Relaxed structures from a DFT study of CH2N adsorbed on Ir(111)

They can include metastable forms and reference structures, such as a clean host or a free molecule. Learned potentials proposed many of the starting structures, and made any amorphous part.

A slab (CH2Ir96N), relaxed in rev-vdW-DF2 with the first 64 atoms held:
100
Lattice="10.9144 0 0 -5.4572 9.4522 0 0 0 27.5" pbc="T T F"
Ir 1.364 0.788 6
Ir 4.093 0.788 6
Ir 6.822 0.788 6
Ir 9.55 0.788 6
Ir 0 3.151 6
Ir 2.729 3.151 6
Ir 5.457 3.151 6
Ir 8.186 3.151 6
Ir -1.364 5.514 6
Ir 1.364 5.514 6
Ir 4.093 5.514 6
Ir 6.822 5.514 6
Ir -2.729 7.877 6
Ir 0 7.877 6
Ir 2.729 7.877 6
Ir 5.457 7.877 6
Ir 0 0 8.228
Ir 2.729 0 8.228
Ir 5.457 0 8.228
Ir 8.186 0 8.228
Ir -1.364 2.363 8.228
Ir 1.364 2.363 8.228
Ir 4.093 2.363 8.228
Ir 6.822 2.363 8.228
Ir -2.729 4.726 8.228
Ir 0 4.726 8.228
Ir 2.729 4.726 8.228
Ir 5.457 4.726 8.228
Ir -4.093 7.089 8.228
Ir -1.364 7.089 8.228
Ir 1.364 7.089 8.228
Ir 4.093 7.089 8.228
Ir 0 1.575 10.456
Ir 2.729 1.575 10.456
Ir 5.457 1.575 10.456
Ir 8.186 1.575 10.456
Ir -1.364 3.938 10.456
Ir 1.364 3.938 10.456
Ir 4.093 3.938 10.456
Ir 6.822 3.938 10.456
Ir -2.729 6.301 10.456
Ir 0 6.301 10.456
Ir 2.729 6.301 10.456
Ir 5.457 6.301 10.456
Ir -4.093 8.665 10.456
Ir -1.364 8.665 10.456
Ir 1.364 8.665 10.456
Ir 4.093 8.665 10.456
Ir 1.364 0.788 12.684
Ir 4.093 0.788 12.684
Ir 6.822 0.788 12.684
Ir 9.55 0.788 12.684
Ir 0 3.151 12.684
Ir 2.729 3.151 12.684
Ir 5.457 3.151 12.684
Ir 8.186 3.151 12.684
Ir -1.364 5.514 12.684
Ir 1.364 5.514 12.684
Ir 4.093 5.514 12.684
Ir 6.822 5.514 12.684
Ir -2.729 7.877 12.684
Ir 0 7.877 12.684
Ir 2.729 7.877 12.684
Ir 5.457 7.877 12.684
Ir 0.007 0.003 14.9
Ir 2.731 0.02 14.92
Ir 8.187 -0.001 14.892
Ir -1.356 2.366 14.895
Ir 1.378 2.366 14.906
Ir 4.093 2.363 14.896
Ir 6.822 2.364 14.899
Ir -2.727 4.728 14.9
Ir 0.018 4.716 14.933
Ir 2.733 4.713 14.906
Ir 5.441 4.714 14.92
Ir -4.092 7.088 14.893
Ir -1.365 7.087 14.9
Ir 1.366 7.08 14.895
Ir 4.094 7.082 14.9
Ir 0 9.451 14.899
Ir 5.519 1.54 17.081
Ir -0.035 1.55 17.076
Ir 8.2 1.571 17.081
Ir -1.383 3.934 17.081
Ir 6.823 3.939 17.079
Ir -2.73 6.302 17.078
Ir -0.005 6.319 17.081
Ir 2.733 6.344 17.076
Ir 5.462 6.298 17.079
Ir -4.087 8.663 17.079
Ir -1.364 8.663 17.079
Ir 1.375 8.654 17.081
Ir 4.105 8.658 17.082
Ir 2.755 1.503 17.176
Ir 1.281 3.986 17.212
Ir 4.169 3.952 17.176
N 2.813 3.102 18.394
C 1.88 3.641 19.257
H 1.237 2.934 19.79
H 2.172 4.551 19.789

A slab (CH2Ir96N), relaxed in rev-vdW-DF2 with the first 64 atoms held:
100
Lattice="10.9144 0 0 -5.4572 9.4522 0 0 0 27.5" pbc="T T F"
Ir 1.364 0.788 6
Ir 4.093 0.788 6
Ir 6.822 0.788 6
Ir 9.55 0.788 6
Ir 0 3.151 6
Ir 2.729 3.151 6
Ir 5.457 3.151 6
Ir 8.186 3.151 6
Ir -1.364 5.514 6
Ir 1.364 5.514 6
Ir 4.093 5.514 6
Ir 6.822 5.514 6
Ir -2.729 7.877 6
Ir 0 7.877 6
Ir 2.729 7.877 6
Ir 5.457 7.877 6
Ir 0 0 8.228
Ir 2.729 0 8.228
Ir 5.457 0 8.228
Ir 8.186 0 8.228
Ir -1.364 2.363 8.228
Ir 1.364 2.363 8.228
Ir 4.093 2.363 8.228
Ir 6.822 2.363 8.228
Ir -2.729 4.726 8.228
Ir 0 4.726 8.228
Ir 2.729 4.726 8.228
Ir 5.457 4.726 8.228
Ir -4.093 7.089 8.228
Ir -1.364 7.089 8.228
Ir 1.364 7.089 8.228
Ir 4.093 7.089 8.228
Ir 0 1.575 10.456
Ir 2.729 1.575 10.456
Ir 5.457 1.575 10.456
Ir 8.186 1.575 10.456
Ir -1.364 3.938 10.456
Ir 1.364 3.938 10.456
Ir 4.093 3.938 10.456
Ir 6.822 3.938 10.456
Ir -2.729 6.301 10.456
Ir 0 6.301 10.456
Ir 2.729 6.301 10.456
Ir 5.457 6.301 10.456
Ir -4.093 8.665 10.456
Ir -1.364 8.665 10.456
Ir 1.364 8.665 10.456
Ir 4.093 8.665 10.456
Ir 1.364 0.788 12.684
Ir 4.093 0.788 12.684
Ir 6.822 0.788 12.684
Ir 9.55 0.788 12.684
Ir 0 3.151 12.684
Ir 2.729 3.151 12.684
Ir 5.457 3.151 12.684
Ir 8.186 3.151 12.684
Ir -1.364 5.514 12.684
Ir 1.364 5.514 12.684
Ir 4.093 5.514 12.684
Ir 6.822 5.514 12.684
Ir -2.729 7.877 12.684
Ir 0 7.877 12.684
Ir 2.729 7.877 12.684
Ir 5.457 7.877 12.684
Ir 0.003 0.015 14.911
Ir 8.19 0.011 14.919
Ir -1.363 2.361 14.884
Ir 1.358 2.355 14.902
Ir 4.097 2.36 14.908
Ir 6.835 2.355 14.915
Ir -2.716 4.71 14.912
Ir -0.001 4.711 14.91
Ir 2.725 4.72 14.892
Ir 5.467 4.722 14.892
Ir -4.09 7.089 14.905
Ir -1.36 7.083 14.893
Ir 1.365 7.09 14.903
Ir 4.097 7.095 14.889
Ir -2.723 9.449 14.892
Ir 0.007 9.449 14.894
Ir 2.742 1.563 17.086
Ir 5.45 1.561 17.081
Ir 4.104 3.936 17.081
Ir 1.418 3.953 17.073
Ir 6.791 3.959 17.075
Ir -2.718 6.306 17.082
Ir 0.006 6.295 17.082
Ir 2.74 6.296 17.079
Ir 5.46 6.294 17.079
Ir -4.074 8.65 17.086
Ir 1.363 8.647 17.08
Ir 4.11 8.614 17.073
Ir -1.352 8.655 17.08
Ir 0.077 1.528 17.173
Ir 8.14 1.543 17.197
Ir -1.36 3.999 17.17
N -1.252 2.405 18.387
C 8.73 1.868 19.26
H 9.024 0.956 19.788
H 8.097 2.58 19.798

A slab (CH2Ir96N), relaxed in rev-vdW-DF2 with the first 64 atoms held:
100
Lattice="10.9144 0 0 -5.4572 9.4522 0 0 0 27.5" pbc="T T F"
Ir 1.364 0.788 6
Ir 4.093 0.788 6
Ir 6.822 0.788 6
Ir 9.55 0.788 6
Ir 0 3.151 6
Ir 2.729 3.151 6
Ir 5.457 3.151 6
Ir 8.186 3.151 6
Ir -1.364 5.514 6
Ir 1.364 5.514 6
Ir 4.093 5.514 6
Ir 6.822 5.514 6
Ir -2.729 7.877 6
Ir 0 7.877 6
Ir 2.729 7.877 6
Ir 5.457 7.877 6
Ir 0 0 8.228
Ir 2.729 0 8.228
Ir 5.457 0 8.228
Ir 8.186 0 8.228
Ir -1.364 2.363 8.228
Ir 1.364 2.363 8.228
Ir 4.093 2.363 8.228
Ir 6.822 2.363 8.228
Ir -2.729 4.726 8.228
Ir 0 4.726 8.228
Ir 2.729 4.726 8.228
Ir 5.457 4.726 8.228
Ir -4.093 7.089 8.228
Ir -1.364 7.089 8.228
Ir 1.364 7.089 8.228
Ir 4.093 7.089 8.228
Ir 0 1.575 10.456
Ir 2.729 1.575 10.456
Ir 5.457 1.575 10.456
Ir 8.186 1.575 10.456
Ir -1.364 3.938 10.456
Ir 1.364 3.938 10.456
Ir 4.093 3.938 10.456
Ir 6.822 3.938 10.456
Ir -2.729 6.301 10.456
Ir 0 6.301 10.456
Ir 2.729 6.301 10.456
Ir 5.457 6.301 10.456
Ir -4.093 8.665 10.456
Ir -1.364 8.665 10.456
Ir 1.364 8.665 10.456
Ir 4.093 8.665 10.456
Ir 1.364 0.788 12.684
Ir 4.093 0.788 12.684
Ir 6.822 0.788 12.684
Ir 9.55 0.788 12.684
Ir 0 3.151 12.684
Ir 2.729 3.151 12.684
Ir 5.457 3.151 12.684
Ir 8.186 3.151 12.684
Ir -1.364 5.514 12.684
Ir 1.364 5.514 12.684
Ir 4.093 5.514 12.684
Ir 6.822 5.514 12.684
Ir -2.729 7.877 12.684
Ir 0 7.877 12.684
Ir 2.729 7.877 12.684
Ir 5.457 7.877 12.684
Ir 2.721 0.005 14.896
Ir 1.36 2.365 14.905
Ir 4.085 2.368 14.896
Ir 6.823 2.36 14.901
Ir 9.552 2.356 14.901
Ir -2.723 4.723 14.896
Ir 0.007 4.728 14.901
Ir 2.733 4.746 14.931
Ir 5.457 4.724 14.897
Ir -4.091 7.09 14.897
Ir -1.361 7.09 14.901
Ir 1.379 7.084 14.907
Ir 4.098 7.086 14.894
Ir 0.005 9.449 14.897
Ir 2.74 9.442 14.907
Ir 5.442 9.438 14.931
Ir -0.001 1.567 17.087
Ir 2.73 1.574 17.081
Ir 5.454 1.58 17.081
Ir 8.188 1.587 17.086
Ir -1.348 3.929 17.082
Ir 1.371 3.943 17.087
Ir 4.109 3.922 17.081
Ir 6.836 3.922 17.082
Ir -2.708 6.297 17.082
Ir -0.009 6.294 17.086
Ir 5.531 6.259 17.068
Ir -4.071 8.659 17.081
Ir -1.37 8.665 17.081
Ir 1.306 8.698 17.062
Ir 2.744 6.293 17.182
Ir 4.108 8.656 17.182
N 3.367 7.508 18.673
C 3.357 7.514 19.949
H 2.877 6.697 20.499
H 3.825 8.339 20.498
